Relaxed structures: P-3m1 BaMg2As2(0001) on Fm-3m KF(100)

5 cells of BaMg2As2(0001) on 6 of KF(100), with [1-100] along [011]; the film is strained by +0.2% and −3.6% in the plane and +1.1% along its normal. The learned potential PET-MAD placed the film on the substrate, for up to three pairs of terminations. DFT then relaxed up to 6 Å on each side of the interface, with the rest of the substrate held and the rest of the film rigid, and the same atoms of each slab alone.

The interface (30 As, 15 Ba, 42 F, 42 K and 30 Mg atoms), relaxed in r2SCAN+rVV10:
159
Lattice="-7.4622 0 0 -3.7311 -11.1933 0 0 0 53.76" pbc="T T F"
F -9.328 -9.329 7.006
F -5.597 -9.329 7.006
K -7.462 -7.463 6.984
K -3.731 -7.463 6.984
F -5.597 -5.598 7.006
F -1.866 -5.598 7.006
K -7.462 -3.731 6.984
K -3.731 -3.731 6.984
F -5.597 -1.867 7.006
F -1.866 -1.867 7.006
K -3.731 0 6.984
K 0 0 6.984
F -11.19 -11.188 9.617
F -7.459 -11.188 9.617
K -9.319 -9.32 9.63
K -5.588 -9.32 9.63
F -7.459 -7.457 9.617
F -3.727 -7.457 9.617
K -9.319 -5.589 9.63
K -5.588 -5.589 9.63
F -7.459 -3.726 9.617
F -3.727 -3.726 9.617
K -5.588 -1.858 9.63
K -1.857 -1.858 9.63
F -9.328 -9.328 12.274
F -5.597 -9.328 12.274
K -7.462 -7.462 12.274
K -3.731 -7.462 12.274
F -5.597 -5.597 12.274
F -1.866 -5.597 12.274
K -7.462 -3.731 12.274
K -3.731 -3.731 12.274
F -5.597 -1.866 12.274
F -1.866 -1.866 12.274
K -3.731 0 12.274
K 0 0 12.274
K -9.328 -9.328 14.912
K -5.597 -9.328 14.912
F -7.462 -7.462 14.912
F -3.731 -7.462 14.912
K -5.597 -5.597 14.912
K -1.866 -5.597 14.912
F -7.462 -3.731 14.912
F -3.731 -3.731 14.912
K -5.597 -1.866 14.912
K -1.866 -1.866 14.912
F -3.731 0 14.912
F 0 0 14.912
F -9.328 -9.328 17.55
F -5.597 -9.328 17.55
K -7.462 -7.462 17.55
K -3.731 -7.462 17.55
F -5.597 -5.597 17.55
F -1.866 -5.597 17.55
K -7.462 -3.731 17.55
K -3.731 -3.731 17.55
F -5.597 -1.866 17.55
F -1.866 -1.866 17.55
K -3.731 0 17.55
K 0 0 17.55
K -5.582 -9.359 20.104
K -1.852 -1.839 20.104
K -9.32 -9.33 20.216
F -7.513 -7.429 20.215
F -3.665 -7.432 20.245
F -7.396 -3.766 20.244
F -3.782 -3.771 20.215
K -5.587 -1.869 20.217
F -7.382 -0.004 20.216
F -3.789 -0.002 20.178
K -5.589 -5.665 20.252
K -1.858 -5.535 20.251
F -5.605 -9.356 22.524
F -1.878 -1.845 22.524
K -7.465 -7.563 22.865
K -3.692 -7.595 22.925
K -7.431 -3.603 22.922
K -3.735 -3.645 22.867
K -3.655 -0.004 22.895
K -0.043 -0.004 23.011
F -9.27 -9.311 23.318
F -5.595 -5.958 23.301
F -1.864 -5.252 23.3
F -5.54 -1.898 23.318
Mg -5.593 -6.457 25.302
Mg -1.861 -4.758 25.302
Mg -9.269 -9.085 25.352
Mg -5.538 -2.13 25.352
Mg -1.805 -0.012 25.795
As -4.34 -8.904 26.02
As -8.071 -2.313 26.021
As -8.036 -6.828 26.146
As -4.305 -4.387 26.146
As -4.309 -0.011 26.247
Ba -6.808 -8.921 28.329
Ba -3.107 -6.735 28.262
Ba -6.838 -4.481 28.262
Ba -3.077 -2.295 28.329
Ba -6.792 -0.011 28.346
As -9.323 -8.966 30.458
As -5.592 -6.727 30.458
As -1.861 -4.489 30.458
As -5.592 -2.25 30.458
As -1.861 -0.011 30.458
Mg -4.373 -8.966 31.264
Mg -8.104 -6.728 31.264
Mg -4.373 -4.489 31.264
Mg -8.104 -2.25 31.264
Mg -4.373 -0.012 31.264
Mg -9.306 -8.968 33.169
Mg -5.574 -6.729 33.169
Mg -1.843 -4.491 33.169
Mg -5.574 -2.252 33.169
Mg -1.843 -0.013 33.169
As -4.353 -8.968 33.976
As -8.085 -6.729 33.976
As -4.353 -4.49 33.976
As -8.085 -2.252 33.976
As -4.353 -0.013 33.976
Ba -6.838 -8.967 36.126
Ba -3.107 -6.728 36.126
Ba -6.838 -4.49 36.126
Ba -3.107 -2.251 36.126
Ba -6.838 -0.012 36.126
As -9.323 -8.966 38.276
As -5.592 -6.727 38.276
As -1.861 -4.489 38.276
As -5.592 -2.25 38.276
As -1.861 -0.011 38.276
Mg -4.373 -8.966 39.082
Mg -8.104 -6.728 39.082
Mg -4.373 -4.489 39.082
Mg -8.104 -2.25 39.082
Mg -4.373 -0.012 39.082
Mg -9.306 -8.968 40.987
Mg -5.574 -6.729 40.987
Mg -1.843 -4.491 40.987
Mg -5.574 -2.252 40.987
Mg -1.843 -0.013 40.987
As -4.353 -8.968 41.794
As -8.085 -6.729 41.794
As -4.353 -4.49 41.794
As -8.085 -2.252 41.794
As -4.353 -0.013 41.794
Ba -6.853 -8.965 43.93
Ba -3.122 -6.726 43.93
Ba -6.853 -4.488 43.93
Ba -3.122 -2.249 43.93
Ba -6.853 -0.01 43.93
As -9.348 -8.972 46.148
As -5.617 -6.733 46.148
As -1.886 -4.495 46.148
As -5.617 -2.256 46.148
As -1.886 -0.017 46.148
Mg -4.4 -8.97 46.76
Mg -8.131 -6.731 46.76
Mg -4.4 -4.492 46.76
Mg -8.131 -2.254 46.76
Mg -4.4 -0.015 46.76

The strained slab of P-3m1 BaMg2As2(0001) alone (30 As, 15 Ba and 30 Mg atoms), relaxed in r2SCAN+rVV10:
75
Lattice="-7.4622 0 0 -3.7311 -11.1933 0 0 0 34.56" pbc="T T F"
Mg -9.247 -8.972 6.645
Mg -5.515 -6.733 6.645
Mg -1.784 -4.497 6.645
Mg -5.516 -2.258 6.645
Mg -1.784 -0.018 6.646
As -4.297 -8.973 7.261
As -8.027 -6.736 7.263
As -4.296 -4.495 7.263
As -8.029 -2.257 7.261
As -4.296 -0.019 7.264
Ba -6.786 -8.969 9.476
Ba -3.056 -6.732 9.479
Ba -6.787 -4.493 9.479
Ba -3.055 -2.254 9.477
Ba -6.786 -0.016 9.481
As -9.29 -8.971 11.614
As -5.559 -6.733 11.614
As -1.828 -4.494 11.614
As -5.559 -2.255 11.614
As -1.828 -0.017 11.614
Mg -4.339 -8.972 12.419
Mg -8.07 -6.733 12.419
Mg -4.339 -4.495 12.419
Mg -8.07 -2.256 12.419
Mg -4.339 -0.017 12.419
Mg -9.272 -8.974 14.324
Mg -5.541 -6.735 14.324
Mg -1.81 -4.496 14.324
Mg -5.541 -2.258 14.324
Mg -1.81 -0.019 14.324
As -4.32 -8.973 15.131
As -8.051 -6.734 15.131
As -4.32 -4.496 15.131
As -8.051 -2.257 15.131
As -4.32 -0.018 15.131
Ba -6.805 -8.973 17.282
Ba -3.074 -6.734 17.282
Ba -6.805 -4.495 17.282
Ba -3.074 -2.257 17.282
Ba -6.805 -0.018 17.282
As -9.29 -8.971 19.432
As -5.559 -6.733 19.432
As -1.828 -4.494 19.432
As -5.559 -2.255 19.432
As -1.828 -0.017 19.432
Mg -4.339 -8.972 20.237
Mg -8.07 -6.733 20.237
Mg -4.339 -4.495 20.237
Mg -8.07 -2.256 20.237
Mg -4.339 -0.017 20.237
Mg -9.272 -8.974 22.142
Mg -5.541 -6.735 22.142
Mg -1.81 -4.496 22.142
Mg -5.541 -2.258 22.142
Mg -1.81 -0.019 22.142
As -4.32 -8.973 22.949
As -8.051 -6.734 22.949
As -4.32 -4.496 22.949
As -8.051 -2.257 22.949
As -4.32 -0.018 22.949
Ba -6.82 -8.97 25.085
Ba -3.089 -6.732 25.085
Ba -6.82 -4.493 25.085
Ba -3.089 -2.255 25.085
Ba -6.82 -0.016 25.085
As -9.315 -8.978 27.304
As -5.584 -6.739 27.304
As -1.852 -4.5 27.304
As -5.583 -2.262 27.304
As -1.852 -0.023 27.304
Mg -4.367 -8.975 27.915
Mg -8.098 -6.737 27.915
Mg -4.367 -4.498 27.915
Mg -8.098 -2.259 27.915
Mg -4.367 -0.021 27.915
